Relaxed structures from a DFT study of CH2C(O)CHC(CH2)O adsorbed on Ru(10-15)

They can include metastable forms and reference structures, such as a clean host or a free molecule. Learned potentials proposed many of the starting structures, and made any amorphous part.

A slab (C5H5O2Ru80), relaxed in rev-vdW-DF2 with the first 40 atoms held:
92
Lattice="12.5651 0 0 -1.1695 10.7792 0 0 0 22.5" pbc="T T F"
Ru 6.883 0.747 6
Ru 6.591 3.442 6
Ru 6.299 6.136 6
Ru 6.006 8.831 6
Ru 0.308 0.034 6.134
Ru 0.016 2.728 6.134
Ru -0.276 5.423 6.134
Ru -0.569 8.118 6.134
Ru 4.544 1.856 6.804
Ru 4.252 4.551 6.804
Ru 3.96 7.246 6.804
Ru 3.667 9.941 6.804
Ru 10.535 1.143 6.937
Ru 10.242 3.838 6.937
Ru 9.95 6.533 6.937
Ru 9.657 9.227 6.937
Ru 2.498 0.271 7.607
Ru 2.205 2.966 7.607
Ru 1.913 5.661 7.607
Ru 1.621 8.355 7.607
Ru 8.196 2.252 7.741
Ru 7.903 4.947 7.741
Ru 7.611 7.642 7.741
Ru 7.318 10.337 7.741
Ru 0.159 1.381 8.411
Ru -0.134 4.075 8.411
Ru -0.426 6.77 8.411
Ru -0.718 9.465 8.411
Ru 6.149 0.667 8.544
Ru 5.857 3.362 8.544
Ru 5.564 6.057 8.544
Ru 5.272 8.752 8.544
Ru 10.385 2.49 9.214
Ru 10.092 5.185 9.214
Ru 9.8 7.88 9.214
Ru 9.508 10.574 9.214
Ru 3.81 1.777 9.348
Ru 3.518 4.471 9.348
Ru 3.225 7.166 9.348
Ru 2.933 9.861 9.348
Ru 8.347 0.906 10.011
Ru 8.05 3.602 10.012
Ru 7.764 6.293 10.014
Ru 7.47 8.993 10.006
Ru 1.766 0.193 10.12
Ru 1.471 2.888 10.123
Ru 1.179 5.582 10.123
Ru 0.893 8.275 10.124
Ru 5.992 2.005 10.799
Ru 5.694 4.72 10.802
Ru 5.418 7.404 10.79
Ru 5.128 10.102 10.789
Ru 11.97 1.285 10.924
Ru 11.667 3.993 10.91
Ru 11.376 6.701 10.922
Ru 11.082 9.383 10.934
Ru 3.923 0.432 11.648
Ru 3.646 3.122 11.566
Ru 3.04 8.509 11.643
Ru 9.331 5.112 11.748
Ru 3.336 5.809 11.652
Ru 9.046 7.801 11.739
Ru 8.756 10.485 11.75
Ru 9.601 2.403 11.757
Ru 0.994 6.955 12.313
Ru 0.697 9.601 12.315
Ru 1.581 1.514 12.366
Ru 1.28 4.233 12.366
Ru 7.532 0.823 12.476
Ru 7.258 3.517 12.472
Ru 6.947 6.204 12.475
Ru 6.667 8.906 12.467
Ru 11.737 2.635 13.078
Ru 11.535 5.386 13.107
Ru 11.305 8.063 13.079
Ru 10.974 10.69 13.085
Ru 4.723 7.339 13.22
Ru 4.432 10.015 13.219
Ru 5.321 1.959 13.273
Ru 5.017 4.624 13.271
C 2.158 1.585 14.511
C 2.607 2.95 14.503
O 3.924 3.174 14.496
C 1.748 4.121 14.544
H 2.962 0.869 14.708
H 2.269 5.047 14.805
C 0.321 4.084 14.888
O -0.318 2.925 14.999
H 1.241 1.405 15.079
C -0.4 5.306 15.169
H 0.203 6.166 15.477
H 11.245 5.16 15.749

A slab (C5H5O2Ru80), relaxed in rev-vdW-DF2 with the first 40 atoms held:
92
Lattice="12.5651 0 0 -1.1695 10.7792 0 0 0 22.5" pbc="T T F"
Ru 6.883 0.747 6
Ru 6.591 3.442 6
Ru 6.299 6.136 6
Ru 6.006 8.831 6
Ru 0.308 0.034 6.134
Ru 0.016 2.728 6.134
Ru -0.276 5.423 6.134
Ru -0.569 8.118 6.134
Ru 4.544 1.856 6.804
Ru 4.252 4.551 6.804
Ru 3.96 7.246 6.804
Ru 3.667 9.941 6.804
Ru 10.535 1.143 6.937
Ru 10.242 3.838 6.937
Ru 9.95 6.533 6.937
Ru 9.657 9.227 6.937
Ru 2.498 0.271 7.607
Ru 2.205 2.966 7.607
Ru 1.913 5.661 7.607
Ru 1.621 8.355 7.607
Ru 8.196 2.252 7.741
Ru 7.903 4.947 7.741
Ru 7.611 7.642 7.741
Ru 7.318 10.337 7.741
Ru 0.159 1.381 8.411
Ru -0.134 4.075 8.411
Ru -0.426 6.77 8.411
Ru -0.718 9.465 8.411
Ru 6.149 0.667 8.544
Ru 5.857 3.362 8.544
Ru 5.564 6.057 8.544
Ru 5.272 8.752 8.544
Ru 10.385 2.49 9.214
Ru 10.092 5.185 9.214
Ru 9.8 7.88 9.214
Ru 9.508 10.574 9.214
Ru 3.81 1.777 9.348
Ru 3.518 4.471 9.348
Ru 3.225 7.166 9.348
Ru 2.933 9.861 9.348
Ru 8.333 0.911 10.004
Ru 8.055 3.601 10.004
Ru 7.761 6.293 9.998
Ru 7.457 8.983 9.995
Ru 1.768 0.191 10.123
Ru 1.474 2.881 10.121
Ru 1.19 5.581 10.113
Ru 0.892 8.28 10.123
Ru 5.998 2.015 10.793
Ru 5.71 4.707 10.792
Ru 5.418 7.405 10.799
Ru 5.116 10.095 10.791
Ru 11.682 4 10.929
Ru 11.394 6.685 10.927
Ru 11.973 1.288 10.951
Ru 11.096 9.396 10.951
Ru 3.623 3.113 11.646
Ru 3.048 8.512 11.65
Ru 8.761 10.489 11.646
Ru 3.923 0.425 11.651
Ru 9.637 2.423 11.707
Ru 9.333 5.102 11.745
Ru 3.345 5.816 11.665
Ru 9.058 7.792 11.705
Ru 1.552 1.524 12.339
Ru 1.288 4.221 12.324
Ru 0.992 6.934 12.327
Ru 0.673 9.623 12.342
Ru 7.602 0.833 12.502
Ru 7.275 3.553 12.453
Ru 6.97 6.189 12.459
Ru 6.737 8.886 12.482
Ru 11.879 2.69 13.086
Ru 11.594 5.353 13.079
Ru 11.308 8.008 13.084
Ru 10.889 10.725 13.147
Ru 5.025 4.647 13.216
Ru 4.723 7.281 13.229
Ru 5.292 1.983 13.263
Ru 4.39 9.991 13.254
C 7.658 9.038 14.482
C 8.082 10.424 14.512
O 9.361 10.729 14.53
C 8.303 0.758 14.603
H 8.491 8.341 14.626
H 8.776 1.714 14.846
C 6.89 0.655 14.974
H 6.79 8.831 15.119
O 5.111 10.265 15.113
C 6.12 1.856 15.243
H 6.698 2.74 15.534
H 5.232 1.677 15.866

A slab (C5H5O2Ru80), relaxed in rev-vdW-DF2 with the first 40 atoms held:
92
Lattice="12.5651 0 0 -1.1695 10.7792 0 0 0 22.5" pbc="T T F"
Ru 6.883 0.747 6
Ru 6.591 3.442 6
Ru 6.299 6.136 6
Ru 6.006 8.831 6
Ru 0.308 0.034 6.134
Ru 0.016 2.728 6.134
Ru -0.276 5.423 6.134
Ru -0.569 8.118 6.134
Ru 4.544 1.856 6.804
Ru 4.252 4.551 6.804
Ru 3.96 7.246 6.804
Ru 3.667 9.941 6.804
Ru 10.535 1.143 6.937
Ru 10.242 3.838 6.937
Ru 9.95 6.533 6.937
Ru 9.657 9.227 6.937
Ru 2.498 0.271 7.607
Ru 2.205 2.966 7.607
Ru 1.913 5.661 7.607
Ru 1.621 8.355 7.607
Ru 8.196 2.252 7.741
Ru 7.903 4.947 7.741
Ru 7.611 7.642 7.741
Ru 7.318 10.337 7.741
Ru 0.159 1.381 8.411
Ru -0.134 4.075 8.411
Ru -0.426 6.77 8.411
Ru -0.718 9.465 8.411
Ru 6.149 0.667 8.544
Ru 5.857 3.362 8.544
Ru 5.564 6.057 8.544
Ru 5.272 8.752 8.544
Ru 10.385 2.49 9.214
Ru 10.092 5.185 9.214
Ru 9.8 7.88 9.214
Ru 9.508 10.574 9.214
Ru 3.81 1.777 9.348
Ru 3.518 4.471 9.348
Ru 3.225 7.166 9.348
Ru 2.933 9.861 9.348
Ru 8.338 0.898 10.005
Ru 8.045 3.604 10.001
Ru 7.762 6.295 10.005
Ru 7.469 8.989 10.001
Ru 1.768 0.194 10.121
Ru 1.476 2.886 10.124
Ru 1.182 5.578 10.118
Ru 0.897 8.277 10.112
Ru 5.993 2.011 10.792
Ru 5.703 4.71 10.789
Ru 5.418 7.404 10.791
Ru 5.125 10.095 10.8
Ru 11.972 1.308 10.947
Ru 11.682 3.985 10.948
Ru 11.39 6.694 10.928
Ru 11.1 9.379 10.928
Ru 3.923 0.425 11.648
Ru 3.631 3.118 11.649
Ru 3.333 5.809 11.646
Ru 9.645 2.413 11.672
Ru 9.349 5.116 11.711
Ru 9.04 7.796 11.747
Ru 3.055 8.513 11.664
Ru 8.768 10.485 11.706
Ru 1.558 1.532 12.341
Ru 1.275 4.231 12.336
Ru 0.995 6.919 12.324
Ru 0.699 9.625 12.328
Ru 7.583 0.811 12.48
Ru 7.307 3.53 12.483
Ru 6.978 6.246 12.453
Ru 6.681 8.879 12.459
Ru 11.811 2.647 13.135
Ru 11.593 5.378 13.083
Ru 11.298 8.04 13.081
Ru 11.012 10.71 13.085
Ru 5.259 1.901 13.248
Ru 4.735 7.339 13.217
Ru 4.427 9.972 13.233
Ru 5.004 4.673 13.263
O 8.495 1.054 14.348
C 8.937 2.259 14.517
C 8.017 3.401 14.56
C 10.373 2.458 14.767
H 8.491 4.352 14.824
C 6.607 3.305 14.947
O 5.998 2.139 15.093
H 10.796 1.553 15.239
C 5.849 4.512 15.235
H 10.583 3.366 15.356
H 6.439 5.388 15.528
H 4.968 4.335 15.869

A slab (C5H5O2Ru80), relaxed in rev-vdW-DF2 with the first 40 atoms held:
92
Lattice="12.5651 0 0 -1.1695 10.7792 0 0 0 22.5" pbc="T T F"
Ru 6.883 0.747 6
Ru 6.591 3.442 6
Ru 6.299 6.136 6
Ru 6.006 8.831 6
Ru 0.308 0.034 6.134
Ru 0.016 2.728 6.134
Ru -0.276 5.423 6.134
Ru -0.569 8.118 6.134
Ru 4.544 1.856 6.804
Ru 4.252 4.551 6.804
Ru 3.96 7.246 6.804
Ru 3.667 9.941 6.804
Ru 10.535 1.143 6.937
Ru 10.242 3.838 6.937
Ru 9.95 6.533 6.937
Ru 9.657 9.227 6.937
Ru 2.498 0.271 7.607
Ru 2.205 2.966 7.607
Ru 1.913 5.661 7.607
Ru 1.621 8.355 7.607
Ru 8.196 2.252 7.741
Ru 7.903 4.947 7.741
Ru 7.611 7.642 7.741
Ru 7.318 10.337 7.741
Ru 0.159 1.381 8.411
Ru -0.134 4.075 8.411
Ru -0.426 6.77 8.411
Ru -0.718 9.465 8.411
Ru 6.149 0.667 8.544
Ru 5.857 3.362 8.544
Ru 5.564 6.057 8.544
Ru 5.272 8.752 8.544
Ru 10.385 2.49 9.214
Ru 10.092 5.185 9.214
Ru 9.8 7.88 9.214
Ru 9.508 10.574 9.214
Ru 3.81 1.777 9.348
Ru 3.518 4.471 9.348
Ru 3.225 7.166 9.348
Ru 2.933 9.861 9.348
Ru 8.342 0.9 10
Ru 8.047 3.596 9.998
Ru 7.755 6.304 9.999
Ru 7.472 8.99 10.001
Ru 1.774 0.197 10.116
Ru 1.472 2.886 10.121
Ru 1.182 5.58 10.119
Ru 0.897 8.273 10.117
Ru 6.009 2.015 10.799
Ru 5.705 4.705 10.792
Ru 5.42 7.403 10.796
Ru 5.131 10.101 10.798
Ru 11.98 1.301 10.937
Ru 11.686 4 10.95
Ru 11.4 6.684 10.943
Ru 11.099 9.386 10.925
Ru 3.627 3.118 11.642
Ru 3.334 5.812 11.649
Ru 3.931 0.43 11.661
Ru 9.64 2.405 11.689
Ru 9.357 5.112 11.656
Ru 9.053 7.802 11.722
Ru 3.052 8.504 11.659
Ru 8.752 10.489 11.738
Ru 1.57 1.537 12.338
Ru 1.258 4.23 12.343
Ru 0.982 6.917 12.34
Ru 0.715 9.621 12.319
Ru 7.554 0.794 12.462
Ru 7.333 3.511 12.493
Ru 6.986 6.229 12.493
Ru 6.681 8.924 12.461
Ru 11.849 2.641 13.119
Ru 11.568 5.348 13.131
Ru 11.306 8.084 13.082
Ru 11.013 10.71 13.082
Ru 5.297 1.889 13.231
Ru 4.976 4.599 13.243
Ru 4.703 7.371 13.232
Ru 4.447 10.021 13.222
C 8.122 3.754 14.602
C 9.582 3.882 14.64
O 10.147 5.054 14.586
C 7.486 6.269 14.622
C 7.17 4.863 14.726
H 8.531 6.556 14.744
C 10.443 2.717 14.766
H 9.928 1.771 14.966
O 5.913 4.537 15.038
H 7.753 2.828 15.056
H 6.775 6.899 15.172
H 11.266 2.921 15.48

A slab (C5H5O2Ru80), relaxed in rev-vdW-DF2 with the first 40 atoms held:
92
Lattice="12.5651 0 0 -1.1695 10.7792 0 0 0 22.5" pbc="T T F"
Ru 6.883 0.747 6
Ru 6.591 3.442 6
Ru 6.299 6.136 6
Ru 6.006 8.831 6
Ru 0.308 0.034 6.134
Ru 0.016 2.728 6.134
Ru -0.276 5.423 6.134
Ru -0.569 8.118 6.134
Ru 4.544 1.856 6.804
Ru 4.252 4.551 6.804
Ru 3.96 7.246 6.804
Ru 3.667 9.941 6.804
Ru 10.535 1.143 6.937
Ru 10.242 3.838 6.937
Ru 9.95 6.533 6.937
Ru 9.657 9.227 6.937
Ru 2.498 0.271 7.607
Ru 2.205 2.966 7.607
Ru 1.913 5.661 7.607
Ru 1.621 8.355 7.607
Ru 8.196 2.252 7.741
Ru 7.903 4.947 7.741
Ru 7.611 7.642 7.741
Ru 7.318 10.337 7.741
Ru 0.159 1.381 8.411
Ru -0.134 4.075 8.411
Ru -0.426 6.77 8.411
Ru -0.718 9.465 8.411
Ru 6.149 0.667 8.544
Ru 5.857 3.362 8.544
Ru 5.564 6.057 8.544
Ru 5.272 8.752 8.544
Ru 10.385 2.49 9.214
Ru 10.092 5.185 9.214
Ru 9.8 7.88 9.214
Ru 9.508 10.574 9.214
Ru 3.81 1.777 9.348
Ru 3.518 4.471 9.348
Ru 3.225 7.166 9.348
Ru 2.933 9.861 9.348
Ru 8.356 0.917 10.019
Ru 8.069 3.597 10.027
Ru 7.759 6.301 10.021
Ru 7.468 8.994 10.002
Ru 1.773 0.19 10.108
Ru 1.472 2.884 10.111
Ru 1.175 5.581 10.108
Ru 0.896 8.274 10.111
Ru 5.998 2.012 10.791
Ru 5.697 4.71 10.783
Ru 5.412 7.41 10.791
Ru 5.127 10.102 10.797
Ru 11.977 1.296 10.928
Ru 11.685 3.987 10.926
Ru 11.392 6.694 10.937
Ru 11.093 9.378 10.928
Ru 3.926 0.424 11.648
Ru 3.618 3.116 11.631
Ru 3.322 5.823 11.627
Ru 3.053 8.515 11.643
Ru 9.046 7.818 11.722
Ru 8.749 10.476 11.74
Ru 9.62 2.386 11.842
Ru 9.306 5.134 11.756
Ru 1.589 1.531 12.324
Ru 1.282 4.238 12.333
Ru 0.993 6.914 12.33
Ru 0.703 9.618 12.316
Ru 7.53 0.785 12.465
Ru 7.227 3.513 12.497
Ru 6.937 6.251 12.499
Ru 6.67 8.931 12.461
Ru 11.952 2.632 13.079
Ru 11.655 5.344 13.083
Ru 11.319 8.074 13.084
Ru 11.034 10.713 13.078
Ru 5.264 1.885 13.228
Ru 4.892 4.625 13.233
Ru 4.673 7.386 13.231
Ru 4.428 10.029 13.222
O 9.734 5.002 13.938
C 9.925 2.609 14.098
C 9.133 3.835 14.175
H 9.439 1.726 14.532
C 7.763 3.82 14.606
H 10.89 2.775 14.713
C 7.337 6.377 14.66
C 6.915 5.006 14.773
H 8.397 6.603 14.785
O 5.654 4.749 15.105
H 7.431 2.944 15.169
H 6.657 7.073 15.169
